Relaxed structures from a DFT study of Al(C2H5)3 adsorbed on Al/Ni-terminated NiAl(110) precovered with 5.3 C2H5 per nm²

They can include metastable forms and reference structures, such as a clean host or a free molecule. Learned potentials proposed many of the starting structures, and made any amorphous part.

A slab (Al33C16H40Ni32), relaxed in rev-vdW-DF2 with the first 32 atoms held:
121
Lattice="9.9787 0 0 -3.3262 9.408 0 0 0 27.5" pbc="T T F"
Ni 0 0 6
Al 2.495 0 6
Ni 4.989 0 6
Al 7.484 0 6
Al -0.832 2.352 6
Ni 1.663 2.352 6
Al 4.158 2.352 6
Ni 6.652 2.352 6
Ni -1.663 4.704 6
Al 0.832 4.704 6
Ni 3.326 4.704 6
Al 5.821 4.704 6
Al -2.495 7.056 6
Ni 0 7.056 6
Al 2.495 7.056 6
Ni 4.989 7.056 6
Al 0.832 1.176 8.037
Ni 3.326 1.176 8.037
Al 5.821 1.176 8.037
Ni 8.316 1.176 8.037
Ni 0 3.528 8.037
Al 2.495 3.528 8.037
Ni 4.989 3.528 8.037
Al 7.484 3.528 8.037
Al -0.832 5.88 8.037
Ni 1.663 5.88 8.037
Al 4.158 5.88 8.037
Ni 6.653 5.88 8.037
Ni -1.663 8.232 8.037
Al 0.832 8.232 8.037
Ni 3.326 8.232 8.037
Al 5.821 8.232 8.037
Al 2.532 0.018 10.012
Al 4.207 2.343 9.999
Ni 6.689 2.326 10.044
Al 0.807 4.671 10.023
Ni 8.29 4.688 10.011
Al 2.507 6.996 10.034
Al -0.789 2.352 10.054
Ni 1.731 2.426 10.093
Al 5.813 4.694 10.068
Al 7.474 7.046 10.066
Ni 0.003 7.057 10.068
Ni -3.286 9.391 10.094
Ni 1.698 9.374 10.069
Al 4.217 9.38 10.063
Ni 3.321 4.646 10.207
Ni 4.994 7.015 10.177
Ni 3.368 1.246 11.906
Ni 1.57 5.764 11.902
Ni 3.275 8.188 11.92
Ni -1.605 8.291 11.936
Al 5.91 1.127 12.034
Al 0.893 1.24 12.021
Ni 8.398 1.223 12.01
Ni 5.001 3.48 11.973
Al -0.872 5.82 12.025
Al 7.517 3.517 12.072
Ni -0.042 3.58 12.128
Ni 6.664 5.837 12.086
Al 0.821 8.228 12.122
Al 5.893 8.241 12.194
Al 4.181 5.838 12.279
Al 2.474 3.504 12.506
C 4.903 1.862 13.673
H 2.968 7.84 13.678
H -1.449 8.093 13.694
H 3.861 1.505 13.847
H 4.801 2.968 13.825
H 8.412 0.851 13.853
H 2.119 6.338 13.87
C 3.168 6.727 13.874
C -0.315 8.033 13.854
C 5.507 9.214 13.973
C 6.925 5.911 14.092
H -0.167 6.966 14.094
H -1.989 6.001 14.373
H 6.487 6.867 14.406
H 4.652 8.691 14.413
H 1.393 2.759 14.619
C 2.258 3.462 14.593
H 0.703 0.702 14.74
H 6.743 3.825 14.711
Al -0.229 4.08 14.694
H 1.893 4.502 14.673
H 5.226 4.72 14.695
H 5.968 0.262 14.759
C 5.797 1.346 14.818
H 6.783 1.819 14.777
C 6.296 4.807 14.92
H 2.974 0.468 15.025
C 6.633 9.318 15.004
H -2.773 8.389 15.1
C -0.095 8.819 15.147
C 3.642 6.684 15.344
H 8.57 1.856 15.547
H 4.701 6.943 15.461
H 0.948 8.756 15.483
H 0.782 6.421 15.65
H 5.362 1.567 15.807
C 3.096 3.173 15.845
H 4.105 3.597 15.793
H 3.505 5.682 15.767
H 9.572 0.146 16.006
H 3.208 2.096 16.022
C 8.931 2.783 16.001
H 6.399 4.994 16.007
C 0.217 5.557 16.023
H 3.055 7.378 15.972
H -0.723 8.433 15.964
H 8.026 3.303 16.358
H -1.706 6.558 16.435
H 0.953 5.003 16.639
H 2.617 3.589 16.748
H 0.764 1.95 16.949
C -0.903 6.022 16.964
C -0.175 2.453 17.224
H -1.377 5.172 17.478
H -0.524 6.7 17.748
H 0.097 3.355 17.792
H 9.278 1.783 17.927

A slab (Al32C10H25Ni32), relaxed in rev-vdW-DF2 with the first 32 atoms held:
99
Lattice="9.9787 0 0 -3.3262 9.408 0 0 0 27.5" pbc="T T F"
Ni 0 0 6
Al 2.495 0 6
Ni 4.989 0 6
Al 7.484 0 6
Al -0.832 2.352 6
Ni 1.663 2.352 6
Al 4.158 2.352 6
Ni 6.652 2.352 6
Ni -1.663 4.704 6
Al 0.832 4.704 6
Ni 3.326 4.704 6
Al 5.821 4.704 6
Al -2.495 7.056 6
Ni 0 7.056 6
Al 2.495 7.056 6
Ni 4.989 7.056 6
Al 0.832 1.176 8.037
Ni 3.326 1.176 8.037
Al 5.821 1.176 8.037
Ni 8.316 1.176 8.037
Ni 0 3.528 8.037
Al 2.495 3.528 8.037
Ni 4.989 3.528 8.037
Al 7.484 3.528 8.037
Al -0.832 5.88 8.037
Ni 1.663 5.88 8.037
Al 4.158 5.88 8.037
Ni 6.653 5.88 8.037
Ni -1.663 8.232 8.037
Al 0.832 8.232 8.037
Ni 3.326 8.232 8.037
Al 5.821 8.232 8.037
Ni 9.959 0.004 10
Al 5.859 4.695 9.991
Al -2.482 7.041 10.026
Ni 4.981 7.033 10.026
Al 2.513 7.051 9.995
Al -0.807 9.401 10.012
Ni 5.056 0.01 10.075
Al 7.514 0.005 10.102
Al -0.821 2.338 10.085
Al 4.178 2.327 10.063
Ni 6.666 2.318 10.099
Ni 1.702 2.358 10.096
Ni -1.602 4.707 10.105
Al 0.863 4.679 10.099
Ni 3.342 4.686 10.086
Ni -0.012 6.974 10.072
Ni 5.063 3.591 11.898
Ni 6.66 5.857 11.918
Ni 1.731 5.982 11.938
Ni -1.659 8.217 11.909
Al 0.863 1.09 12.043
Ni 3.338 1.116 11.987
Ni 0.022 3.485 12.024
Al 0.793 8.221 11.971
Ni 3.35 8.176 11.973
Al 7.509 3.525 12.098
Al 4.231 5.842 12.144
Al 5.873 8.194 12.072
Ni 8.377 1.142 12.206
Al 2.524 3.493 12.224
Al 5.867 1.122 12.26
Al -0.841 5.889 12.452
H 3.611 1.455 13.808
C 3.095 6.644 13.762
H 0.305 3.678 13.857
H 2.021 6.392 13.925
H 3.107 7.753 13.918
C 4.722 1.307 13.982
C 1.429 3.561 14.006
C 8.346 1.3 14.243
H 5.009 2.296 14.388
H 1.668 4.538 14.448
H 8.995 2.149 14.493
C -0.874 6.16 14.492
H 7.333 1.607 14.554
H -1.163 7.219 14.619
H 1.478 1.453 14.683
H 1.108 8.663 14.707
H 6.476 9.171 14.841
H 3.904 4.909 14.868
H 7.112 5.351 14.886
C 3.909 6.009 14.918
H 0.149 6.069 14.898
H 4.964 6.322 14.892
H 4.793 8.625 14.89
C 8.771 0.085 15.065
C 4.834 0.222 15.06
C 1.623 2.476 15.072
H 8.416 4.194 15.191
C -1.837 5.261 15.269
H 5.876 0.054 15.372
H 2.643 2.514 15.485
H 0.92 2.606 15.913
H 3.488 6.309 15.894
H 4.256 0.489 15.962
H 8.729 0.31 16.148
H -1.857 5.511 16.345
